Relaxed surfaces of Cu3GeSe4 (I-42m)

Miller indices refer to the conventional cell with roughly a = 5.5 Å, c = 10.9 Å. A slab's termination, or an adsorbate's site, needn't be the most stable one. Unless it was free, the lattice is the bulk crystal's, which may come from another functional.

A (001) slab (9 Cu, 3 Ge and 12 Se atoms), relaxed in r2SCAN+rVV10:
24
Lattice="5.4834 0 0 0 5.4834 0 0 0 30.7226" pbc="T T F"
Cu 0 2.742 8.346
Se 1.525 1.135 8.386
Se 3.959 4.349 8.386
Cu 2.742 2.742 9.718
Ge 0 0 9.819
Se 4.1 1.413 11.244
Se 1.383 4.07 11.244
Cu 2.742 0 12.56
Cu 0 2.742 12.607
Se 1.363 1.351 13.956
Se 4.12 4.133 13.956
Cu 0 0 15.361
Ge 2.742 2.742 15.361
Se 4.12 1.351 16.766
Se 1.363 4.133 16.766
Cu 0 2.742 18.116
Cu 2.742 0 18.162
Se 1.383 1.413 19.479
Se 4.1 4.07 19.479
Ge 0 0 20.903
Cu 2.742 2.742 21.005
Se 3.959 1.135 22.337
Se 1.525 4.349 22.337
Cu 0 2.742 22.377

A (001) slab (9 Cu, 3 Ge and 12 Se atoms), relaxed in r2SCAN+rVV10 with the first 8 atoms held:
24
Lattice="5.4834 0 0 0 5.4834 0 0 0 29.3181" pbc="T T F"
Ge 0 0 12.598
Cu 2.742 2.742 12.598
Se 4.101 1.382 14.002
Se 1.382 4.101 14.002
Cu 2.742 0 15.361
Cu 0 2.742 15.361
Se 1.36 1.36 16.721
Se 4.124 4.124 16.721
Ge 1.691 1.691 7.723
Se 4.088 1.493 8.271
Se 1.493 4.088 8.271
Cu 4.815 4.815 8.757
Cu 2.716 0.064 9.78
Cu 0.064 2.716 9.78
Se 1.383 1.383 11.215
Se 4.103 4.103 11.168
Cu 0 0 18.097
Ge 2.741 2.741 18.161
Se 4.171 1.314 19.524
Se 1.314 4.171 19.524
Cu 2.742 0.002 20.968
Cu 0.002 2.742 20.968
Se 1.897 1.897 22.205
Se 3.592 3.592 22.205

A (101) slab (9 Cu, 3 Ge and 12 Se atoms), relaxed in r2SCAN+rVV10 with the first 10 atoms held:
24
Lattice="5.4834 0 0 -2.7417 6.1701 0 0 0 28.2829" pbc="T T F"
Se 1.36 4.378 11.388
Cu 0 2.515 11.982
Se 1.36 0.653 12.576
Cu 2.742 4.991 13.21
Se -1.36 3.169 13.825
Ge 2.742 1.297 14.438
Se 1.382 5.595 15.052
Cu 0 3.773 15.667
Se 1.36 1.941 16.301
Cu 0 0.079 16.895
Se 1.772 3.024 7.427
Cu 0.093 4.372 8.049
Cu 0.271 1.762 8.648
Se -1.529 5.705 8.854
Ge 2.734 3.743 9.506
Se 4.07 1.86 10.198
Cu -0.063 6.144 10.681
Se -1.386 4.384 17.465
Cu 2.649 2.632 18.192
Se 4.069 0.782 18.669
Ge -0.043 5.034 19.392
Cu 0.409 1.164 20.084
Se 1.388 3.264 20.068
Se -1.426 5.558 21.17

A (112) slab (12 Cu, 4 Ge and 16 Se atoms), relaxed in r2SCAN+rVV10 with the first 16 atoms held:
32
Lattice="6.7518 0 0 0 7.7547 0 0 0 24.4694" pbc="T T F"
Ge 2.299 0 10.244
Cu 5.675 1.939 10.244
Cu 2.299 3.877 10.244
Cu 5.675 5.816 10.244
Se 0.026 0 11.038
Se 0.045 3.877 11.012
Se 3.448 1.954 11.051
Se 3.448 5.8 11.051
Cu 0.072 0 13.419
Cu 3.448 1.939 13.419
Ge 0.072 3.877 13.419
Cu 3.448 5.816 13.419
Se 4.57 0 14.186
Se 1.222 1.923 14.225
Se 4.552 3.877 14.212
Se 1.222 5.832 14.225
Ge 4.599 3.877 6.551
Cu 4.576 0 7.676
Cu 1.165 2.033 7.663
Cu 1.165 5.722 7.663
Se 2.263 0 7.826
Se 5.645 2.02 7.845
Se 5.645 5.734 7.845
Se 2.484 3.877 7.854
Ge 4.574 0 16.607
Cu 1.178 1.931 16.623
Cu 4.539 3.877 16.628
Cu 1.178 5.823 16.623
Se 2.303 3.877 17.206
Se 2.323 0 17.423
Se 5.678 1.933 17.453
Se 5.678 5.822 17.453

A (110) slab (9 Cu, 3 Ge and 12 Se atoms), relaxed in r2SCAN+rVV10 with the first 8 atoms held:
24
Lattice="6.7518 0 0 -2.2986 6.3485 0 0 0 23.8491" pbc="T T F"
Ge 0 0 10.947
Se 2.272 0.793 10.947
Cu 2.227 3.174 10.947
Se 4.481 3.942 10.947
Cu 3.376 0 12.886
Se 5.602 0.807 12.902
Cu -1.149 3.174 12.886
Se 1.077 3.981 12.87
Se 2.315 0.764 6.814
Se 4.523 3.912 6.814
Ge 2.588 2.92 7.635
Cu -1.905 6.073 7.627
Cu 3.306 0.078 8.893
Cu 5.505 3.214 8.893
Se 5.602 0.806 9.018
Se 1.036 4.01 9.022
Se 2.149 0.77 14.783
Ge 2.218 3.18 14.84
Se 4.461 4.065 14.783
Cu 6.557 0.137 15.01
Cu -0.83 2.99 16.206
Cu 1.359 6.111 16.206
Se 5.492 0.884 16.925
Se 1.208 3.888 16.851

A (102) slab (18 Cu, 6 Ge and 24 Se atoms), relaxed in r2SCAN+rVV10:
48
Lattice="5.4834 0 0 0 15.5719 0 0 0 23.9198" pbc="T T F"
Se 1.314 2.013 6.756
Se 1.444 13.764 6.86
Se 1.432 5.866 7.033
Se 1.182 9.875 6.974
Ge 0.37 0.095 7.623
Cu 0.383 7.857 7.62
Cu 0.338 3.899 7.669
Cu 0.38 11.889 7.688
Cu 2.487 1.985 8.838
Cu 2.505 9.779 8.878
Ge 2.711 5.892 9.01
Cu 2.655 13.625 8.963
Se 4.007 0.083 9.059
Se 3.99 3.862 9.063
Se 4.04 7.919 9.067
Se 4.02 11.664 9.073
Se 1.319 1.962 10.931
Cu 5.451 3.926 10.937
Cu 5.404 0.038 11
Se 1.32 5.903 10.993
Cu 5.419 7.848 10.997
Se 1.377 9.743 10.996
Ge 5.448 11.702 11.029
Se 1.326 13.683 10.965
Ge 2.706 2.002 12.891
Se 4.119 3.961 12.924
Cu 2.677 5.856 12.923
Se 4.061 7.801 12.926
Cu 2.663 13.665 12.92
Se 4.068 0.021 12.955
Cu 2.709 9.778 12.983
Se 4.061 11.742 12.988
Se 1.278 2.04 14.847
Se 1.299 5.785 14.852
Ge 5.453 7.812 14.91
Se 1.249 9.841 14.857
Se 1.265 13.621 14.86
Cu 5.397 0.079 14.957
Cu 5.247 3.925 15.042
Cu 5.229 11.718 15.082
Cu 3.122 1.815 16.232
Cu 3.124 5.846 16.3
Cu 3.08 9.804 16.251
Ge 3.112 13.608 16.297
Se 3.924 3.828 16.946
Se 4.174 7.837 16.886
Se 4.185 15.511 17.06
Se 4.056 11.69 17.164

A (213) slab (18 Cu, 6 Ge and 24 Se atoms), relaxed in r2SCAN+rVV10 with the first 18 atoms held:
48
Lattice="6.7518 0 0 2.2266 12.0574 0 0 0 26.1506" pbc="T T F"
Se 3.448 0.002 10.915
Cu 5.675 3.94 11.153
Se 6.796 1.867 11.383
Ge 2.299 5.81 11.663
Se 3.448 3.712 11.927
Cu 5.675 7.68 12.174
Se 6.778 5.601 12.429
Cu 2.299 9.55 12.684
Se 3.448 7.483 12.956
Cu 5.675 11.421 13.195
Se 6.796 9.348 13.425
Ge 6.824 1.234 13.705
Se 3.448 11.193 13.969
Cu 3.448 3.104 14.215
Se 4.552 1.025 14.47
Cu 6.824 4.974 14.726
Se 1.222 2.907 14.998
Cu 3.448 6.844 15.236
Ge 4.516 2.817 7.217
Se 4.684 10.877 7.262
Cu 1.08 0.611 7.625
Se 5.535 0.692 7.743
Se 2.254 2.538 8.27
Cu 1.09 4.451 8.685
Se 5.552 4.423 8.809
Cu 4.512 6.445 9.139
Se 2.198 6.393 9.316
Ge 4.578 10.418 9.513
Cu 7.969 8.463 9.685
Se 5.679 8.291 9.859
Cu 5.64 0.275 10.047
Se 2.334 10.301 10.417
Cu 2.302 2.083 10.604
Se 4.556 4.757 15.51
Ge 6.846 8.798 15.749
Se 7.969 6.659 16.001
Cu 3.293 10.697 16.296
Se 4.541 8.619 16.436
Cu 4.466 0.328 16.777
Se 7.88 10.349 17.185
Cu 1.072 2.263 17.304
Se 2.253 0.275 17.395
Ge 4.426 3.963 17.816
Cu 7.39 5.577 17.966
Cu 5.106 7.067 17.96
Se 5.591 1.919 18.115
Se 2.175 3.885 18.608
Se 5.535 5.398 19.384

A (111) slab (18 Cu, 6 Ge and 24 Se atoms), relaxed in r2SCAN+rVV10 with the first 20 atoms held:
48
Lattice="7.7547 0 0 -3.8773 11.7153 0 0 0 24.6666" pbc="T T F"
Se 1.923 0.042 10.279
Se 5.832 0.042 10.279
Cu -1.939 7.182 10.729
Cu 1.939 7.182 10.729
Se 0 8.46 11.194
Se 3.877 8.47 11.164
Ge 0 3.933 11.644
Cu 3.877 3.933 11.644
Se 1.954 5.258 12.108
Se 5.8 5.258 12.108
Cu 1.939 0.683 12.558
Cu 5.816 0.683 12.558
Se 0 1.961 13.023
Se 3.877 1.971 12.993
Cu 0 9.149 13.473
Ge 3.877 9.149 13.473
Se -1.923 10.474 13.938
Se 1.923 10.474 13.938
Cu -1.939 5.899 14.388
Cu 1.939 5.899 14.388
Se 3.877 10.183 7.286
Ge 3.877 5.241 7.504
Se 0 9.884 7.523
Cu -2.101 8.837 7.758
Cu 2.101 8.837 7.758
Se -2.006 6.608 8.41
Se 2.006 6.608 8.41
Cu 0 5.501 8.539
Se 0 3.296 9.294
Se 3.877 3.499 9.278
Cu 2.034 2.153 9.401
Cu 5.721 2.153 9.401
Cu 3.877 10.35 9.614
Ge 0 10.447 9.802
Se 0 7.182 14.83
Se 3.877 7.186 14.839
Cu 0 2.674 15.331
Ge 3.877 2.703 15.302
Se 1.947 3.992 15.837
Se 5.808 3.992 15.837
Cu -1.927 11.189 16.234
Cu 1.927 11.189 16.234
Se 0 0.698 16.521
Se 3.877 0.792 16.716
Ge 0 8.432 16.828
Cu 3.877 8.527 16.751
Se -1.927 9.279 17.777
Se 1.927 9.279 17.777

A (211) slab (15 Cu, 5 Ge and 20 Se atoms), relaxed in r2SCAN+rVV10 with the first 15 atoms held:
40
Lattice="6.7518 0 0 0.072 10.2819 0 0 0 25.8305" pbc="T T F"
Se 3.375 2.918 10.69
Cu 1.149 3.671 10.98
Se 2.344 9.547 11.279
Ge 0 0 11.578
Se 1.149 5.87 11.858
Cu 5.675 6.611 12.177
Se 0.027 2.229 12.486
Cu 4.525 2.94 12.775
Se 5.674 8.798 13.084
Cu 3.448 9.551 13.374
Se 4.571 5.145 13.673
Ge 2.299 5.88 13.972
Se 3.375 1.468 14.252
Cu 1.149 2.209 14.571
Se 2.326 8.109 14.88
Se 2.984 4.077 7.302
Se 2.546 1.644 7.464
Se 1.582 7.712 7.913
Cu 1.212 5.498 8.241
Cu 0.561 1.366 8.606
Se 6.655 3.673 8.847
Cu 6.375 7.626 9.052
Ge 4.436 4.413 9.24
Se 5.761 10.135 9.411
Cu 3.267 0.784 9.609
Se 4.499 6.651 10.064
Cu 2.103 7.34 10.193
Cu 6.782 8.738 15.225
Se 1.093 4.41 15.45
Cu 5.554 5.016 15.841
Se 6.702 0.748 15.967
Ge 4.433 1.457 16.434
Se 5.567 7.241 16.63
Cu 2.678 4.668 17.12
Cu 3.324 8.085 17.109
Se 4.67 3.564 17.493
Cu 1.435 10.08 17.505
Se 3.647 10.262 18.077
Ge 0.518 8.007 18.201
Se 2.255 6.462 18.554
